Relaxed structures from a DFT study of cyclo[CH(Si)CHCHCHCH] adsorbed on Si-terminated MnP-type RhSi(011) (axes b < a < c)

They can include metastable forms and reference structures, such as a clean host or a free molecule. Learned potentials proposed many of the starting structures, and made any amorphous part.

A slab (C5H5Rh48Si49), relaxed in rev-vdW-DF2 with the first 48 atoms held:
107
Lattice="13.2151 0 0 -5.5688 11.9845 0 0 0 25" pbc="T T F"
Si 12.645 1.027 6
Si 5.431 1.414 6
Si 7.949 4.023 6
Si 0.735 4.41 6
Si 3.253 7.019 6
Si 9.255 7.406 6
Si -1.443 10.016 6
Si 4.559 10.403 6
Rh 10.353 0.718 6.726
Rh 1.421 2.201 6.726
Rh 5.657 3.714 6.726
Rh 9.94 5.197 6.726
Rh 0.961 6.71 6.726
Rh 5.244 8.194 6.726
Rh -3.735 9.707 6.726
Rh 0.548 11.19 6.726
Rh 3.475 0.243 6.992
Rh 7.711 1.756 6.992
Rh -1.221 3.239 6.992
Rh 3.015 4.752 6.992
Rh 7.298 6.235 6.992
Rh -1.681 7.748 6.992
Rh 2.602 9.231 6.992
Rh 6.838 10.744 6.992
Si 3.701 2.543 7.718
Si 9.702 2.93 7.718
Si -0.995 5.539 7.718
Si 5.006 5.926 7.718
Si 7.524 8.535 7.718
Si 0.31 8.922 7.718
Si 2.828 11.531 7.718
Si -4.386 11.918 7.718
Si 0.161 2.173 8.795
Si 6.162 2.559 8.795
Si 8.68 5.169 8.795
Si 1.466 5.556 8.795
Si 3.984 8.165 8.795
Si -3.23 8.552 8.795
Si -0.712 11.161 8.795
Si 5.289 11.548 8.795
Rh 6.848 0.35 9.521
Rh 11.084 1.863 9.521
Rh 2.152 3.346 9.521
Rh 6.388 4.859 9.521
Rh -2.544 6.343 9.521
Rh 1.692 7.856 9.521
Rh 5.975 9.339 9.521
Rh -3.004 10.852 9.521
Rh 4.225 1.401 9.746
Rh -0.472 4.4 9.741
Rh 3.737 5.913 9.73
Rh 8.048 7.399 9.71
Rh -0.95 8.909 9.742
Rh 3.358 10.387 9.731
Rh 7.567 11.899 9.734
Rh 8.459 2.93 9.755
Si 9.135 0.704 10.479
Si 1.924 1.083 10.49
Si 4.428 3.712 10.509
Si 10.446 4.082 10.507
Si -0.261 6.702 10.498
Si 5.709 7.121 10.455
Si 8.255 9.681 10.525
Si 1.066 10.07 10.475
Si 6.979 3.769 11.638
Si 9.482 6.48 11.553
Si 5.606 0.461 11.667
Si 11.717 0.791 11.671
Si 0.933 3.463 11.679
Si 2.322 6.761 11.668
Si 4.796 9.399 11.709
Si -2.41 9.765 11.68
Rh 7.137 6.093 12.086
Rh 2.459 9.147 12.248
Rh 3.301 0.148 12.275
Rh 7.727 1.583 12.263
Rh -1.411 3.191 12.274
Rh 3.046 4.551 12.284
Rh -1.673 7.576 12.302
Rh 6.864 10.549 12.274
Rh 0.717 1.172 12.51
Rh 5.038 2.633 12.503
Rh 0.326 5.636 12.52
Rh 4.534 7.099 12.486
Rh -0.152 10.151 12.488
Rh 4.164 11.616 12.493
Rh 9.196 4.247 12.645
Rh 8.823 8.528 12.651
Si 0.569 7.945 13.043
Si 1.855 11.326 13.017
Si 9.928 1.964 13.052
Si 2.729 2.344 13.075
Si -1.984 5.369 13.105
Si -4.162 10.905 13.087
Si 5.37 4.928 13.294
Si 6.526 8.345 13.288
Si 8.331 6.391 14.032
C 6.226 7.842 15.142
C 5.705 5.417 15.172
C 4.462 6.256 15.238
C 4.744 7.589 15.153
H 4.002 8.389 15.165
H 3.455 5.834 15.278
C 6.861 6.437 15.384
H 5.733 4.554 15.849
H 6.578 8.611 15.845
H 7.262 6.358 16.407

A slab (C5H5Rh48Si49), relaxed in rev-vdW-DF2 with the first 48 atoms held:
107
Lattice="13.2151 0 0 -5.5688 11.9845 0 0 0 25" pbc="T T F"
Si 12.645 1.027 6
Si 5.431 1.414 6
Si 7.949 4.023 6
Si 0.735 4.41 6
Si 3.253 7.019 6
Si 9.255 7.406 6
Si -1.443 10.016 6
Si 4.559 10.403 6
Rh 10.353 0.718 6.726
Rh 1.421 2.201 6.726
Rh 5.657 3.714 6.726
Rh 9.94 5.197 6.726
Rh 0.961 6.71 6.726
Rh 5.244 8.194 6.726
Rh -3.735 9.707 6.726
Rh 0.548 11.19 6.726
Rh 3.475 0.243 6.992
Rh 7.711 1.756 6.992
Rh -1.221 3.239 6.992
Rh 3.015 4.752 6.992
Rh 7.298 6.235 6.992
Rh -1.681 7.748 6.992
Rh 2.602 9.231 6.992
Rh 6.838 10.744 6.992
Si 3.701 2.543 7.718
Si 9.702 2.93 7.718
Si -0.995 5.539 7.718
Si 5.006 5.926 7.718
Si 7.524 8.535 7.718
Si 0.31 8.922 7.718
Si 2.828 11.531 7.718
Si -4.386 11.918 7.718
Si 0.161 2.173 8.795
Si 6.162 2.559 8.795
Si 8.68 5.169 8.795
Si 1.466 5.556 8.795
Si 3.984 8.165 8.795
Si -3.23 8.552 8.795
Si -0.712 11.161 8.795
Si 5.289 11.548 8.795
Rh 6.848 0.35 9.521
Rh 11.084 1.863 9.521
Rh 2.152 3.346 9.521
Rh 6.388 4.859 9.521
Rh -2.544 6.343 9.521
Rh 1.692 7.856 9.521
Rh 5.975 9.339 9.521
Rh -3.004 10.852 9.521
Rh 4.215 1.375 9.713
Rh 8.44 2.931 9.735
Rh 3.755 5.926 9.702
Rh -0.942 8.915 9.735
Rh 7.576 11.913 9.749
Rh -0.461 4.414 9.768
Rh 8.04 7.382 9.755
Rh 3.349 10.38 9.759
Si 4.45 3.712 10.394
Si 9.125 0.718 10.476
Si 1.928 1.091 10.521
Si 10.447 4.085 10.484
Si -0.272 6.707 10.499
Si 5.759 7.057 10.522
Si 8.253 9.696 10.496
Si 1.063 10.062 10.511
Si 2.332 6.852 11.485
Si 5.614 0.399 11.646
Si 11.743 0.793 11.683
Si 0.943 3.398 11.697
Si 9.402 6.453 11.69
Si 4.754 9.424 11.688
Si -2.371 9.773 11.678
Si 6.936 3.829 11.752
Rh 2.941 4.578 12.1
Rh 7.693 1.581 12.245
Rh 3.304 0.165 12.253
Rh 4.988 2.578 12.308
Rh -1.374 3.177 12.274
Rh 7.079 6.142 12.327
Rh -1.655 7.543 12.271
Rh 2.464 9.131 12.348
Rh 6.842 10.555 12.288
Rh 9.219 4.168 12.5
Rh 8.843 8.63 12.513
Rh -0.138 10.13 12.533
Rh 4.147 11.629 12.487
Rh 0.749 1.192 12.56
Rh 0.404 5.631 12.598
Rh 4.475 7.085 12.624
Si 9.931 1.952 13.009
Si -1.973 5.333 13.056
Si 6.512 8.309 13.094
Si -4.134 10.942 13.075
Si 1.852 11.341 13.056
Si 0.572 7.929 13.154
Si 2.822 2.406 13.318
Si 5.032 4.772 13.398
Si 2.573 6.133 13.87
C 3.327 2.985 15.14
C 4.191 4.305 15.157
H 3.881 2.127 15.56
C 3.164 5.406 15.58
C 2.106 3.337 15.923
H 4.961 4.218 15.943
H 1.351 2.598 16.198
C 2.016 4.657 16.168
H 3.594 6.208 16.197
H 1.179 5.151 16.665

A slab (C5H5Rh48Si49), relaxed in rev-vdW-DF2 with the first 48 atoms held:
107
Lattice="13.2151 0 0 -5.5688 11.9845 0 0 0 25" pbc="T T F"
Si 12.645 1.027 6
Si 5.431 1.414 6
Si 7.949 4.023 6
Si 0.735 4.41 6
Si 3.253 7.019 6
Si 9.255 7.406 6
Si -1.443 10.016 6
Si 4.559 10.403 6
Rh 10.353 0.718 6.726
Rh 1.421 2.201 6.726
Rh 5.657 3.714 6.726
Rh 9.94 5.197 6.726
Rh 0.961 6.71 6.726
Rh 5.244 8.194 6.726
Rh -3.735 9.707 6.726
Rh 0.548 11.19 6.726
Rh 3.475 0.243 6.992
Rh 7.711 1.756 6.992
Rh -1.221 3.239 6.992
Rh 3.015 4.752 6.992
Rh 7.298 6.235 6.992
Rh -1.681 7.748 6.992
Rh 2.602 9.231 6.992
Rh 6.838 10.744 6.992
Si 3.701 2.543 7.718
Si 9.702 2.93 7.718
Si -0.995 5.539 7.718
Si 5.006 5.926 7.718
Si 7.524 8.535 7.718
Si 0.31 8.922 7.718
Si 2.828 11.531 7.718
Si -4.386 11.918 7.718
Si 0.161 2.173 8.795
Si 6.162 2.559 8.795
Si 8.68 5.169 8.795
Si 1.466 5.556 8.795
Si 3.984 8.165 8.795
Si -3.23 8.552 8.795
Si -0.712 11.161 8.795
Si 5.289 11.548 8.795
Rh 6.848 0.35 9.521
Rh 11.084 1.863 9.521
Rh 2.152 3.346 9.521
Rh 6.388 4.859 9.521
Rh -2.544 6.343 9.521
Rh 1.692 7.856 9.521
Rh 5.975 9.339 9.521
Rh -3.004 10.852 9.521
Rh 4.222 1.405 9.737
Rh 8.445 2.919 9.736
Rh 8.044 7.39 9.738
Rh -0.948 8.907 9.738
Rh 3.35 10.387 9.739
Rh -0.502 4.385 9.754
Rh 3.745 5.912 9.759
Rh 7.591 11.937 9.775
Si 9.131 0.714 10.483
Si 1.945 1.083 10.505
Si 4.43 3.712 10.503
Si 10.426 4.078 10.497
Si -0.258 6.693 10.503
Si 5.758 7.076 10.488
Si 8.252 9.703 10.489
Si 1.057 10.071 10.482
Si 0.927 3.497 11.473
Si 9.438 6.475 11.649
Si 5.611 0.47 11.668
Si 11.704 0.838 11.667
Si 7.027 3.812 11.666
Si 2.302 6.77 11.681
Si 4.751 9.465 11.663
Si -2.379 9.787 11.662
Rh 3.297 0.184 12.283
Rh 7.714 1.594 12.27
Rh 2.971 4.559 12.348
Rh 7.154 6.171 12.29
Rh -1.644 7.564 12.271
Rh 2.443 9.147 12.271
Rh 6.855 10.606 12.288
Rh 5.025 2.651 12.51
Rh -1.325 3.148 12.492
Rh 9.271 4.163 12.54
Rh 4.544 7.163 12.501
Rh 8.849 8.646 12.514
Rh -0.157 10.153 12.505
Rh 4.146 11.639 12.504
Rh 0.715 1.272 12.61
Rh 0.317 5.569 12.702
Si 6.54 8.355 13.04
Si 1.844 11.333 13.028
Si 9.921 1.937 13.11
Si 5.248 4.955 13.055
Si -2.029 5.402 13.088
Si 0.565 7.939 13.091
Si -4.147 10.96 13.063
Si 2.798 2.321 13.207
Si 0.578 3.447 13.919
C 2.413 2.938 15.844
C 0.946 3.16 15.841
H 3.153 3.731 15.765
C 2.647 1.592 16.047
H 3.626 1.114 16.058
C 0.372 1.834 16.13
C 1.387 0.915 16.211
H -0.695 1.627 16.188
H 0.548 4.048 16.349
H -4.301 11.828 16.357

A slab (C5H5Rh48Si49), relaxed in rev-vdW-DF2 with the first 48 atoms held:
107
Lattice="13.2151 0 0 -5.5688 11.9845 0 0 0 25" pbc="T T F"
Si 12.645 1.027 6
Si 5.431 1.414 6
Si 7.949 4.023 6
Si 0.735 4.41 6
Si 3.253 7.019 6
Si 9.255 7.406 6
Si -1.443 10.016 6
Si 4.559 10.403 6
Rh 10.353 0.718 6.726
Rh 1.421 2.201 6.726
Rh 5.657 3.714 6.726
Rh 9.94 5.197 6.726
Rh 0.961 6.71 6.726
Rh 5.244 8.194 6.726
Rh -3.735 9.707 6.726
Rh 0.548 11.19 6.726
Rh 3.475 0.243 6.992
Rh 7.711 1.756 6.992
Rh -1.221 3.239 6.992
Rh 3.015 4.752 6.992
Rh 7.298 6.235 6.992
Rh -1.681 7.748 6.992
Rh 2.602 9.231 6.992
Rh 6.838 10.744 6.992
Si 3.701 2.543 7.718
Si 9.702 2.93 7.718
Si -0.995 5.539 7.718
Si 5.006 5.926 7.718
Si 7.524 8.535 7.718
Si 0.31 8.922 7.718
Si 2.828 11.531 7.718
Si -4.386 11.918 7.718
Si 0.161 2.173 8.795
Si 6.162 2.559 8.795
Si 8.68 5.169 8.795
Si 1.466 5.556 8.795
Si 3.984 8.165 8.795
Si -3.23 8.552 8.795
Si -0.712 11.161 8.795
Si 5.289 11.548 8.795
Rh 6.848 0.35 9.521
Rh 11.084 1.863 9.521
Rh 2.152 3.346 9.521
Rh 6.388 4.859 9.521
Rh -2.544 6.343 9.521
Rh 1.692 7.856 9.521
Rh 5.975 9.339 9.521
Rh -3.004 10.852 9.521
Rh 4.225 1.407 9.71
Rh 8.441 2.917 9.742
Rh -0.465 4.394 9.731
Rh 3.744 5.906 9.734
Rh 8.048 7.393 9.746
Rh 3.351 10.392 9.741
Rh 7.56 11.906 9.73
Rh -0.933 8.922 9.755
Si 9.131 0.71 10.498
Si 1.886 1.129 10.456
Si 4.432 3.689 10.525
Si 10.458 4.078 10.475
Si -0.257 6.696 10.479
Si 5.747 7.076 10.49
Si 8.251 9.705 10.508
Si 1.054 10.074 10.507
Si 5.658 0.487 11.554
Si -2.413 9.761 11.637
Si 11.714 0.769 11.668
Si 0.972 3.405 11.708
Si 6.982 3.772 11.68
Si 9.429 6.453 11.667
Si 2.325 6.783 11.671
Si 4.756 9.454 11.679
Rh 3.314 0.1 12.086
Rh -1.364 3.155 12.248
Rh 7.719 1.583 12.302
Rh 3.041 4.557 12.274
Rh 7.124 6.14 12.274
Rh -1.665 7.574 12.262
Rh 2.412 9.183 12.274
Rh 6.869 10.542 12.284
Rh 0.711 1.105 12.489
Rh 9.24 4.158 12.488
Rh 0.341 5.623 12.493
Rh 4.54 7.163 12.51
Rh 8.861 8.625 12.502
Rh 4.149 11.627 12.519
Rh -0.196 10.239 12.645
Rh 5 2.535 12.651
Si 9.961 1.952 13.043
Si -1.968 5.333 13.017
Si 5.23 4.912 13.087
Si 0.536 7.956 13.052
Si 6.552 8.335 13.075
Si 1.839 11.361 13.105
Si 2.703 2.353 13.287
Si -4.02 10.918 13.293
Si 4.506 0.398 14.033
C 0.915 1.592 15.141
C 2.397 1.848 15.139
C 0.635 0.258 15.23
H 0.172 2.391 15.151
C -3.688 11.407 15.17
H 7.276 11.819 15.27
C 3.034 0.444 15.383
H 2.743 2.617 15.845
H -3.661 10.544 15.848
H 3.433 0.367 16.407
